Relaxed structures from a DFT study of C2H5 adsorbed on Al-terminated θ-CuAl2(001) precovered with 10.9 O per nm²

They can include metastable forms and reference structures, such as a clean host or a free molecule. Learned potentials proposed many of the starting structures, and made any amorphous part.

A slab (Al64C2Cu24H5O16), relaxed in rev-vdW-DF2 with the first 48 atoms held:
111
Lattice="12.0884 0 0 0 12.0884 0 0 0 25" pbc="T T F"
Al 3.979 0.957 6
Al 10.023 0.957 6
Al 0.957 2.065 6
Al 7.001 2.065 6
Al 5.088 3.979 6
Al 11.132 3.979 6
Al 2.065 5.088 6
Al 8.11 5.088 6
Al 3.979 7.001 6
Al 10.023 7.001 6
Al 0.957 8.11 6
Al 7.001 8.11 6
Al 5.088 10.023 6
Al 11.132 10.023 6
Al 2.065 11.132 6
Al 8.11 11.132 6
Cu 0 0 7.218
Cu 6.044 0 7.218
Cu 3.022 3.022 7.218
Cu 9.066 3.022 7.218
Cu 0 6.044 7.218
Cu 6.044 6.044 7.218
Cu 3.022 9.066 7.218
Cu 9.066 9.066 7.218
Al 2.065 0.957 8.435
Al 8.11 0.957 8.435
Al 5.088 2.065 8.435
Al 11.132 2.065 8.435
Al 0.957 3.979 8.435
Al 7.001 3.979 8.435
Al 3.979 5.088 8.435
Al 10.023 5.088 8.435
Al 2.065 7.001 8.435
Al 8.11 7.001 8.435
Al 5.088 8.11 8.435
Al 11.132 8.11 8.435
Al 0.957 10.023 8.435
Al 7.001 10.023 8.435
Al 3.979 11.132 8.435
Al 10.023 11.132 8.435
Cu 0 0 9.653
Cu 6.044 0 9.653
Cu 3.022 3.022 9.653
Cu 9.066 3.022 9.653
Cu 0 6.044 9.653
Cu 6.044 6.044 9.653
Cu 3.022 9.066 9.653
Cu 9.066 9.066 9.653
Al 7.02 2.048 10.787
Al 0.941 2.095 10.78
Al 2.057 5.089 10.752
Al 8.111 5.122 10.839
Al 0.983 8.141 10.789
Al 7.021 8.109 10.777
Al 2.047 11.087 10.771
Al 8.113 11.16 10.831
Al 3.99 0.974 10.88
Al 5.084 4.026 10.887
Al 4.013 7.059 10.912
Al 5.093 10.073 10.883
Al 10.114 1.055 10.991
Al 10.115 7.11 10.988
Al 11.047 10.123 11.05
Al 11.04 4.096 11.062
Cu 6.074 0.048 11.961
Cu 6.083 6.128 11.961
Cu 0.113 0.063 12.112
Cu 2.999 3.08 12.053
Cu 9.048 3.087 12.149
Cu 0.116 6.136 12.111
Cu 3.126 9.132 12.16
Cu 9.061 9.136 12.16
Al 1.589 1.554 13.44
Al 1.602 4.678 13.441
Al 1.619 7.624 13.445
Al 1.634 10.695 13.446
Al 6.998 1.509 13.709
Al 7.007 4.779 13.74
Al 6.949 7.586 13.736
Al 4.47 0.092 13.814
O 7.661 3.143 13.822
Al 4.498 3.156 13.817
Al 4.466 6.203 13.818
O 7.677 9.188 13.816
Al 6.953 10.792 13.769
O 2.669 0.11 14.126
O 2.664 6.139 14.14
O 0.758 9.178 14.14
O 0.785 3.139 14.175
Al 11.038 3.193 14.208
Al 11.024 9.234 14.203
O 7.976 0.122 14.446
Al 9.78 0.152 14.519
O 5.268 1.66 14.451
O 5.262 4.642 14.489
O 7.974 6.192 14.452
Al 9.776 6.208 14.531
O 5.29 7.679 14.549
Al 4.251 9.19 14.608
O 5.282 10.709 14.59
O 10.44 1.687 14.771
O 10.457 4.689 14.816
O 10.449 7.731 14.8
O 10.476 10.734 14.83
H 2.558 8.202 16.291
C 3.244 9.068 16.312
H 1.627 10.563 16.317
C 2.528 10.293 16.893
H 3.179 11.18 16.911
H 4.061 8.763 16.998
H 2.189 10.114 17.926

A slab (Al64C2Cu24H5O16), relaxed in rev-vdW-DF2 with the first 48 atoms held:
111
Lattice="12.0884 0 0 0 12.0884 0 0 0 25" pbc="T T F"
Al 3.979 0.957 6
Al 10.023 0.957 6
Al 0.957 2.065 6
Al 7.001 2.065 6
Al 5.088 3.979 6
Al 11.132 3.979 6
Al 2.065 5.088 6
Al 8.11 5.088 6
Al 3.979 7.001 6
Al 10.023 7.001 6
Al 0.957 8.11 6
Al 7.001 8.11 6
Al 5.088 10.023 6
Al 11.132 10.023 6
Al 2.065 11.132 6
Al 8.11 11.132 6
Cu 0 0 7.218
Cu 6.044 0 7.218
Cu 3.022 3.022 7.218
Cu 9.066 3.022 7.218
Cu 0 6.044 7.218
Cu 6.044 6.044 7.218
Cu 3.022 9.066 7.218
Cu 9.066 9.066 7.218
Al 2.065 0.957 8.435
Al 8.11 0.957 8.435
Al 5.088 2.065 8.435
Al 11.132 2.065 8.435
Al 0.957 3.979 8.435
Al 7.001 3.979 8.435
Al 3.979 5.088 8.435
Al 10.023 5.088 8.435
Al 2.065 7.001 8.435
Al 8.11 7.001 8.435
Al 5.088 8.11 8.435
Al 11.132 8.11 8.435
Al 0.957 10.023 8.435
Al 7.001 10.023 8.435
Al 3.979 11.132 8.435
Al 10.023 11.132 8.435
Cu 0 0 9.653
Cu 6.044 0 9.653
Cu 3.022 3.022 9.653
Cu 9.066 3.022 9.653
Cu 0 6.044 9.653
Cu 6.044 6.044 9.653
Cu 3.022 9.066 9.653
Cu 9.066 9.066 9.653
Al 7.017 2.064 10.725
Al 10.064 0.923 10.823
Al 2.027 5.073 10.753
Al 0.994 8.102 10.807
Al 7.056 8.054 10.804
Al 5.163 10.057 10.812
Al 1.958 11.085 10.848
Al 8.023 11.123 10.84
Al 3.936 0.977 10.867
Al 5.106 4.026 10.875
Al 4.016 6.979 10.859
Al 10.028 6.991 10.944
Al 11.053 10.017 10.926
Al 1.054 1.954 11.04
Al 11.113 4.041 11.04
Al 8.087 4.957 11.044
Cu 5.925 0.102 12.036
Cu 6.079 6.123 12.004
Cu 3.166 9.099 11.953
Cu 9.156 2.838 12.129
Cu 3.102 3.166 12.056
Cu 9.04 9.102 12.141
Cu 0.114 6.164 12.161
Cu 11.991 11.965 12.167
Al 7.451 1.544 13.334
Al 11.082 8.25 13.4
Al 1.708 4.706 13.453
Al 10.02 0.604 13.646
Al 1.726 7.696 13.566
Al 1.512 10.498 13.556
Al 2.177 1.722 13.846
Al 6.85 4.694 13.829
Al 6.969 7.569 13.812
O 7.663 9.198 13.841
Al 7.009 10.848 13.784
Al 4.723 3.142 13.943
Al 4.46 6.288 13.871
Al 4.353 0.058 13.965
O 2.947 9.149 13.953
O 6.553 2.896 14.114
O 0.509 9.012 14.051
O 2.499 11.934 14.118
O 8.28 0.082 14.167
O 2.664 6.233 14.167
O 1.059 3.196 14.434
Al 11.334 3.122 14.583
O 5.103 4.793 14.605
O 7.864 6.029 14.599
O 5.312 7.73 14.624
O 3.923 1.728 14.669
Al 9.643 5.943 14.74
O 10.283 7.502 14.738
O 5.316 10.747 14.679
O 10.817 1.525 14.873
O 10.463 4.503 15.086
Al 4.391 9.218 15.114
H 1.727 10.048 16.676
C 3.732 9.187 16.958
H 2.964 11.248 17.093
H 3.361 8.168 17.177
C 2.633 10.215 17.283
H 4.589 9.331 17.641
H 2.317 10.168 18.338

A slab (Al64Cu24O16), relaxed in rev-vdW-DF2 with the first 48 atoms held:
104
Lattice="12.0884 0 0 0 12.0884 0 0 0 25" pbc="T T F"
Al 3.979 0.957 6
Al 10.023 0.957 6
Al 0.957 2.065 6
Al 7.001 2.065 6
Al 5.088 3.979 6
Al 11.132 3.979 6
Al 2.065 5.088 6
Al 8.11 5.088 6
Al 3.979 7.001 6
Al 10.023 7.001 6
Al 0.957 8.11 6
Al 7.001 8.11 6
Al 5.088 10.023 6
Al 11.132 10.023 6
Al 2.065 11.132 6
Al 8.11 11.132 6
Cu 0 0 7.218
Cu 6.044 0 7.218
Cu 3.022 3.022 7.218
Cu 9.066 3.022 7.218
Cu 0 6.044 7.218
Cu 6.044 6.044 7.218
Cu 3.022 9.066 7.218
Cu 9.066 9.066 7.218
Al 2.065 0.957 8.435
Al 8.11 0.957 8.435
Al 5.088 2.065 8.435
Al 11.132 2.065 8.435
Al 0.957 3.979 8.435
Al 7.001 3.979 8.435
Al 3.979 5.088 8.435
Al 10.023 5.088 8.435
Al 2.065 7.001 8.435
Al 8.11 7.001 8.435
Al 5.088 8.11 8.435
Al 11.132 8.11 8.435
Al 0.957 10.023 8.435
Al 7.001 10.023 8.435
Al 3.979 11.132 8.435
Al 10.023 11.132 8.435
Cu 0 0 9.653
Cu 6.044 0 9.653
Cu 3.022 3.022 9.653
Cu 9.066 3.022 9.653
Cu 0 6.044 9.653
Cu 6.044 6.044 9.653
Cu 3.022 9.066 9.653
Cu 9.066 9.066 9.653
Al 0.942 2.102 10.777
Al 7.033 2.059 10.784
Al 2.05 5.084 10.752
Al 8.116 5.114 10.835
Al 0.941 8.146 10.777
Al 7.032 8.103 10.783
Al 2.05 11.128 10.753
Al 8.117 11.159 10.834
Al 4.003 0.984 10.893
Al 5.09 4.02 10.886
Al 4.003 7.028 10.893
Al 5.09 10.064 10.886
Al 10.11 1.064 10.993
Al 10.109 7.108 10.994
Al 11.04 4.094 11.055
Al 11.04 10.138 11.055
Cu 6.096 0.072 11.96
Cu 6.096 6.116 11.96
Cu 0.101 0.085 12.117
Cu 3.013 3.086 12.059
Cu 0.101 6.13 12.117
Cu 3.013 9.129 12.059
Cu 9.063 3.092 12.16
Cu 9.061 9.137 12.159
Al 1.593 1.569 13.437
Al 1.615 4.686 13.437
Al 1.592 7.613 13.437
Al 1.614 10.73 13.437
Al 7.019 1.532 13.711
Al 7.027 4.792 13.75
Al 7.018 7.577 13.71
Al 7.026 10.836 13.749
Al 4.471 0.148 13.799
Al 4.516 3.179 13.82
O 7.681 3.16 13.845
Al 4.471 6.192 13.799
Al 4.514 9.223 13.821
O 7.681 9.205 13.845
O 2.671 0.115 14.135
O 2.671 6.159 14.135
O 0.801 3.152 14.177
Al 11.056 3.212 14.221
O 0.801 9.196 14.176
Al 11.056 9.256 14.22
O 8.012 0.154 14.457
Al 9.82 0.18 14.516
O 5.285 1.683 14.463
O 5.277 4.662 14.507
O 8.011 6.199 14.457
Al 9.819 6.225 14.517
O 5.285 7.728 14.463
O 5.276 10.706 14.508
O 10.474 1.709 14.805
O 10.492 4.709 14.837
O 10.479 7.751 14.807
O 10.498 10.755 14.838
